Relaxed crystal structures

Ba3IrN3 (P63/m), relaxed in r2SCAN:
{"group": "P6_3/m", "cell": {"a": 8.127, "c": 5.584}, "sites": [["Ba", "6h", 0.3635, 0.2628, 0.25], ["Ir", "2c", "1/3", "2/3", 0.25], ["N", "6h", 0.1134, 0.4285, 0.25]]}

LiBa4Ir3N6 (Im-3m), relaxed in r2SCAN:
{"group": "Im-3m", "cell": {"a": 8.265}, "sites": [["Li", "2a", 0, 0, 0], ["Ba", "8c", 0.25, 0.25, 0.25], ["Ir", "6b", 0, 0.5, 0.5], ["N", "12e", 0.2853, 0, 0]]}

Ba3Ir2O9 (R3m), relaxed in r2SCAN:
{"group": "R3m", "cell": {"a": 5.814, "c": 21.474}, "sites": [["Ba", "3a", 0, 0, 0.6667], ["Ba", "3a", 0, 0, 0.2218], ["Ba", "3a", 0, 0, 0.4531], ["Ir", "3a", 0, 0, 0.059], ["Ir", "3a", 0, 0, 0.9285], ["O", "9b", 0.1479, 0.8521, -0.0063], ["O", "9b", 0.8434, 0.1566, 0.1039], ["O", "9b", 0.8378, 0.1622, 0.8876]]}

Ba3Ir2O9 (P63/mmc), relaxed in HSE06:
{"group": "P6_3/mmc", "cell": {"a": 5.788, "c": 14.137}, "sites": [["Ba", "2d", "2/3", "1/3", 0.25], ["Ba", "4f", "1/3", "2/3", 0.0723], ["Ir", "4e", 0, 0, 0.1511], ["O", "6h", 0.1467, 0.2934, 0.25], ["O", "12k", 0.8393, 0.6786, 0.0882]]}

KLiBa2Ir2O9 (P63/mmc), relaxed in HSE06:
{"group": "P6_3/mmc", "cell": {"a": 5.834, "c": 14.073}, "sites": [["K", "2b", 0, 0, 0.25], ["Ba", "4f", "1/3", "2/3", 0.9059], ["Li", "2a", 0, 0, 0], ["Ir", "4f", "1/3", "2/3", 0.1517], ["O", "6h", 0.478, 0.956, 0.25], ["O", "12k", 0.1783, 0.3566, 0.0824]]}

Ba3Ir2O9 (P-6m2), relaxed in HSE06:
{"group": "P-6m2", "cell": {"a": 5.814, "c": 14.368}, "sites": [["Ba", "1e", "2/3", "1/3", 0], ["Ba", "1d", "1/3", "2/3", 0.5], ["Ba", "2h", "1/3", "2/3", 0.1819], ["Ba", "2g", 0, 0, 0.3343], ["Ir", "2g", 0, 0, 0.0963], ["Ir", "2i", "2/3", "1/3", 0.4024], ["O", "3j", 0.1468, 0.8532, 0], ["O", "3k", 0.8134, 0.1866, 0.5], ["O", "6n", 0.845, 0.155, 0.1634], ["O", "6n", 0.5061, 0.4939, 0.3415]]}

KLiBa2Ir2O9 (P63/mmc), relaxed in r2SCAN:
{"group": "P6_3/mmc", "cell": {"a": 5.748, "c": 14.848}, "sites": [["K", "2d", "2/3", "1/3", 0.25], ["Ba", "4f", "1/3", "2/3", 0.0815], ["Li", "2a", 0, 0, 0], ["Ir", "4e", 0, 0, 0.1586], ["O", "6h", 0.1482, 0.2964, 0.25], ["O", "12k", 0.8441, 0.6882, 0.0874]]}

Ba2SrIr2O9 (P63/mmc), relaxed in HSE06:
{"group": "P6_3/mmc", "cell": {"a": 5.715, "c": 14.084}, "sites": [["Sr", "2d", "2/3", "1/3", 0.25], ["Ba", "4f", "1/3", "2/3", 0.0744], ["Ir", "4e", 0, 0, 0.1514], ["O", "6h", 0.1492, 0.2984, 0.25], ["O", "12k", 0.8363, 0.6726, 0.0899]]}

Ba2SrIr2O9 (Cm), relaxed in HSE06:
{"group": "Cm", "cell": {"a": 9.984, "b": 5.719, "c": 8.053, "beta": 116.36}, "sites": [["Ba", "2a", 0, 0, 0], ["Ba", "2a", 0.222, 0, 0.691], ["Sr", "2a", 0.4332, 0, 0.3378], ["Ir", "2a", 0.7101, 0, 0.1149], ["Ir", "2a", 0.8243, 0, 0.4988], ["O", "2a", 0.5083, 0, 0.9758], ["O", "2a", 0.6988, 0, 0.6107], ["O", "2a", 0.9215, 0, 0.3248], ["O", "4b", 0.1912, 0.2754, 0.298], ["O", "4b", 0.2595, 0.2534, 0.0049], ["O", "4b", 0.4449, 0.2624, 0.6362]]}
